Relaxed structures: Hg0.4375Mg0.5625S0.375Se0.625/Hg0.375Cd0.625S0.875Te0.125 on MgSe0.875Te0.125(001)

Each layer is strained to the substrate's lattice, and an alloy is one quasirandom cell.

Bulk Hg0.4375Mg0.5625S0.375Se0.625, strained in its (001) plane (7 Hg, 9 Mg, 6 S and 10 Se atoms), relaxed in r2SCAN+rVV10:
32
Lattice="8.4839 0 0 0 8.4839 0 0 0 11.6283" pbc="T T T"
Hg 4.143 0.014 0.616
Mg 4.19 4.239 0.581
Mg 0.087 0.027 0.694
Mg 0.053 4.216 0.674
Se 6.343 4.245 1.984
Se 6.391 8.479 2.051
S 2.047 0.014 2.17
Se 2.148 4.246 2.151
Mg 2.121 2.062 3.517
Mg 2.101 6.444 3.518
Hg 6.408 2.145 3.628
Hg 6.397 6.333 3.643
Se 4.171 2.079 5.048
Se 0.116 2.172 5.127
Se 0.103 6.335 5.148
Se 4.157 6.397 5.063
Mg 0.082 4.245 6.639
Hg 4.134 4.233 6.594
Hg 0.01 0.022 6.708
Hg 4.246 -0.001 6.701
Se 6.39 4.148 8.02
S 6.353 0.042 8.14
S 2.043 4.248 8.117
S 2.142 0.015 8.189
Mg 2.158 2.147 9.414
Mg 2.18 6.361 9.386
Mg 6.28 2.06 9.532
Hg 6.348 6.345 9.536
S 4.185 2.191 10.816
Se 0.017 2.11 10.851
S 4.136 6.305 10.864
Se 0.128 6.371 10.932

Bulk Hg0.375Cd0.625S0.875Te0.125, strained in its (001) plane (10 Cd, 6 Hg, 14 S and 2 Te atoms), relaxed in r2SCAN+rVV10:
32
Lattice="8.4839 0 0 0 8.4839 0 0 0 11.7831" pbc="T T T"
Hg 4.237 0.005 0.788
Hg 8.48 0.011 0.792
Cd 4.25 4.236 0.79
Hg 8.476 4.234 0.802
S 6.358 0 2.227
S 2.136 4.239 2.227
S 6.343 4.237 2.222
S 2.117 8.482 2.246
Cd 6.361 2.118 3.599
Cd 6.361 6.361 3.591
Cd 2.115 2.125 3.68
Cd 2.115 6.355 3.678
S 8.439 6.347 5.043
S 4.28 6.36 5.049
S 4.278 2.127 5.057
S 8.44 2.123 5.053
Cd 4.413 0.001 6.452
Cd 4.382 4.243 6.482
Cd 8.323 4.235 6.475
Hg 8.405 8.475 6.521
Te 2.108 4.29 8.073
S 6.355 4.261 8.089
Te 2.173 8.456 8.109
S 6.357 8.467 8.095
Hg 6.354 2.119 9.535
Cd 6.353 6.365 9.562
Hg 2.121 2.15 9.817
Cd 2.113 6.356 9.922
S 4.312 2.133 11.144
S 8.409 2.123 11.129
S 4.321 6.345 11.145
S 8.391 6.363 11.136

A superlattice of the two layers (15 Cd, 19 Hg, 14 Mg, 29 S, 17 Se and 2 Te atoms), relaxed in r2SCAN:
96
Lattice="8.4839 0 0 0 8.4839 0 0 0 35.1392" pbc="T T T"
Mg 0.054 4.246 0.56
Mg 4.183 4.247 0.61
Mg 0.101 8.482 0.575
Hg 4.167 0 0.674
Se 6.375 4.25 1.927
Se 6.453 8.479 2.012
Se 2.102 4.25 2.104
S 2.01 8.479 2.123
Mg 2.089 2.055 3.454
Mg 2.087 6.433 3.48
Hg 6.43 2.156 3.576
Hg 6.428 6.328 3.598
Se 4.164 2.081 4.962
Se 4.165 6.399 4.994
Se 0.12 2.18 5.097
Se 0.113 6.329 5.127
Hg 4.124 4.23 6.522
Hg 4.242 0.011 6.634
Mg 0.076 4.244 6.615
Hg 0.008 0.028 6.671
Se 6.38 4.143 7.972
S 2.149 0.009 8.144
S 6.345 0.039 8.09
S 2.047 4.239 8.073
Mg 2.18 6.351 9.337
Mg 2.16 2.138 9.369
Mg 6.294 2.054 9.479
Hg 6.351 6.336 9.494
Se 0.021 2.102 10.815
S 4.192 2.189 10.753
S 4.131 6.298 10.814
Se 0.132 6.374 10.895
Mg 4.184 4.228 12.146
Hg 4.132 0.017 12.184
Mg 0.097 0.023 12.302
Mg 0.039 4.215 12.26
Se 6.324 4.242 13.562
Se 6.377 8.481 13.625
Se 2.148 4.226 13.72
S 2.061 0.01 13.775
Mg 2.139 2.065 15.122
Mg 2.134 6.414 15.092
Hg 6.352 2.142 15.209
Hg 6.35 6.337 15.218
Se 0.088 2.119 16.672
Se 4.154 2.129 16.699
Se 0.093 6.364 16.664
Se 4.141 6.355 16.689
Hg 0.066 4.244 18.278
Cd 4.192 4.244 18.28
Hg 0.045 8.481 18.278
Hg 4.19 8.481 18.283
S 6.357 4.243 19.639
S 6.363 0.001 19.667
S 2.115 0 19.817
S 2.143 4.241 19.804
Cd 6.369 2.13 21.058
Cd 6.367 6.358 21.056
Cd 2.117 2.124 21.24
Cd 2.117 6.36 21.237
S 4.312 2.132 22.574
S 8.416 2.128 22.576
S 8.415 6.348 22.569
S 4.311 6.36 22.569
Cd 4.424 0.004 23.976
Cd 4.39 4.246 24.012
Cd 8.319 4.237 24.01
Hg 8.411 8.477 24.051
Te 2.111 4.292 25.616
S 6.355 4.264 25.634
Te 2.181 8.464 25.648
S 6.359 8.468 25.633
Hg 6.346 2.117 27.072
Cd 6.348 6.37 27.106
Hg 2.123 2.155 27.375
Cd 2.117 6.362 27.473
S 4.324 2.139 28.712
S 8.395 2.121 28.683
S 4.331 6.35 28.71
S 8.381 6.373 28.688
Hg 4.297 0.011 30.145
Hg 8.42 0.015 30.145
Hg 8.409 4.237 30.133
Cd 4.306 4.243 30.154
S 2.115 0.001 31.532
S 2.123 4.243 31.496
S 6.359 0.002 31.679
S 6.352 4.243 31.666
Cd 2.108 2.133 32.93
Cd 2.108 6.353 32.927
Cd 6.369 2.122 33.09
Cd 6.369 6.365 33.085
S 4.188 2.184 34.416
S 4.189 6.305 34.409
S 0.051 6.37 34.45
S 0.052 2.117 34.456
